Relaxed surfaces of CsScTe2 (R-3m)

Miller indices refer to the conventional cell with roughly a = 4.3 Å, c = 26.4 Å. A slab's termination, or an adsorbate's site, needn't be the most stable one. Unless it was free, the lattice is the bulk crystal's, which may come from another functional.

A (10-14) slab (5 Cs, 5 Sc and 10 Te atoms), relaxed in r2SCAN:
20
Lattice="4.353 0 0 0 10.1676 0 0 0 30.0954" pbc="T T F"
Cs 2.176 4.477 8.056
Te 0 7.716 8.154
Te 0 1.414 8.782
Sc 2.176 9.535 8.837
Te 2.176 9.525 11.64
Cs 0 6.403 11.703
Sc 0 1.413 11.769
Te 2.176 3.38 12.025
Te 0 1.228 14.745
Sc 2.176 3.22 15.048
Cs 2.176 8.304 15.048
Te 0 5.212 15.351
Te 2.176 3.061 18.07
Sc 0 5.028 18.327
Cs 0 0.037 18.393
Te 2.176 7.083 18.456
Te 0 5.026 21.314
Sc 2.176 7.073 21.259
Te 0 8.892 21.941
Cs 2.176 1.964 22.039

A (10-17) slab (12 Cs, 12 Sc and 24 Te atoms), relaxed in r2SCAN:
48
Lattice="8.7059 0 0 -2.1765 12.4695 0 0 0 32.412" pbc="T T F"
Cs 6.53 11.899 8.015
Te 0.037 9.445 9.326
Te 4.316 9.448 9.328
Te -0.007 5.568 9.713
Te 4.361 5.592 9.718
Sc 2.173 7.509 9.913
Sc 6.533 7.54 9.917
Cs 2.223 2.628 10.696
Cs 6.483 2.62 10.7
Te 2.175 12.252 11.926
Te 6.531 12.269 11.873
Sc 0.011 10.283 12.18
Sc 4.342 10.283 12.176
Te 2.176 8.256 12.615
Te 6.53 8.27 12.617
Cs -0.003 5.277 13.523
Cs 4.356 5.289 13.534
Te 2.178 2.431 14.62
Te 6.528 2.431 14.613
Sc 4.355 0.419 14.849
Sc -0.002 0.436 14.856
Te -0.011 10.892 15.091
Te 4.364 10.89 15.089
Cs 2.173 7.987 16.207
Cs 6.533 7.969 16.205
Te 0.011 5.063 17.321
Te 4.342 5.066 17.323
Sc 2.179 3.05 17.556
Sc 6.527 3.067 17.563
Te -0.002 1.055 17.792
Te 4.355 1.055 17.799
Cs 0.003 10.679 18.889
Cs 4.35 10.667 18.878
Te 2.175 7.685 19.795
Te 6.53 7.7 19.797
Sc -0.011 5.672 20.232
Sc 4.364 5.673 20.236
Te 2.175 3.687 20.539
Te 6.531 3.703 20.486
Cs -0.047 0.858 21.716
Cs 4.399 0.866 21.712
Sc 2.173 8.416 22.495
Sc 6.533 8.447 22.499
Te 0.007 10.388 22.699
Te 4.345 10.363 22.694
Te -0.037 6.51 23.086
Te 4.39 6.508 23.084
Cs 2.176 4.057 24.397

A (10-11) slab (8 Cs, 8 Sc and 16 Te atoms), relaxed in r2SCAN with the first 14 atoms held:
32
Lattice="8.7059 0 0 -2.1765 8.9272 0 0 0 31.309" pbc="T T F"
Te 0 3.504 12.769
Te 4.353 3.504 12.769
Sc 2.176 5.26 13.788
Sc 6.529 5.26 13.788
Te 0 7.015 14.808
Te 4.353 7.015 14.808
Cs 0 1.061 15.654
Cs 4.353 1.061 15.654
Te 2.176 4.034 16.501
Te 6.529 4.034 16.501
Sc 0 5.79 17.521
Sc 4.353 5.79 17.521
Te 2.176 7.546 18.54
Te 6.529 7.546 18.54
Cs -0.003 0.621 7.572
Te 2.176 3.3 8.861
Te 6.532 3.31 8.858
Sc 4.348 4.645 10.211
Sc 0.006 4.653 10.213
Te 6.524 6.555 10.983
Te 2.183 6.498 11.053
Cs 2.227 0.567 11.601
Cs 6.479 0.577 11.593
Cs 6.58 1.545 19.716
Cs 2.126 1.556 19.708
Te 4.358 4.495 20.326
Te -0.006 4.552 20.255
Sc 2.171 6.397 21.096
Sc 6.535 6.404 21.098
Te 0.001 7.749 22.448
Te 4.35 7.74 22.451
Cs 4.356 1.502 23.737

A (1 0 -1 10) slab (7 Cs, 7 Sc and 14 Te atoms), relaxed in r2SCAN:
28
Lattice="4.353 0 0 0 15.3629 0 0 0 30.5559" pbc="T T F"
Cs 0 6.89 7.487
Te 0 3.402 8.271
Sc 2.176 1.583 9.146
Te 0 14.991 9.263
Te 2.176 6.603 10.373
Cs 2.176 12.113 10.696
Sc 0 4.659 11.005
Te 2.176 2.741 11.7
Te 0 9.634 12.52
Cs 0 15.291 13.068
Sc 2.176 7.754 13.162
Te 0 5.782 13.721
Te 2.176 12.683 14.634
Cs 2.176 3.083 15.278
Sc 0 10.765 15.278
Te 2.176 8.847 15.922
Te 0 0.385 16.835
Sc 2.176 13.775 17.394
Cs 0 6.239 17.488
Te 0 11.896 18.036
Te 2.176 3.426 18.856
Sc 0 1.508 19.551
Cs 2.176 9.417 19.86
Te 2.176 14.927 20.182
Te 0 6.539 21.293
Sc 2.176 4.584 21.41
Te 0 2.765 22.285
Cs 0 14.64 23.069
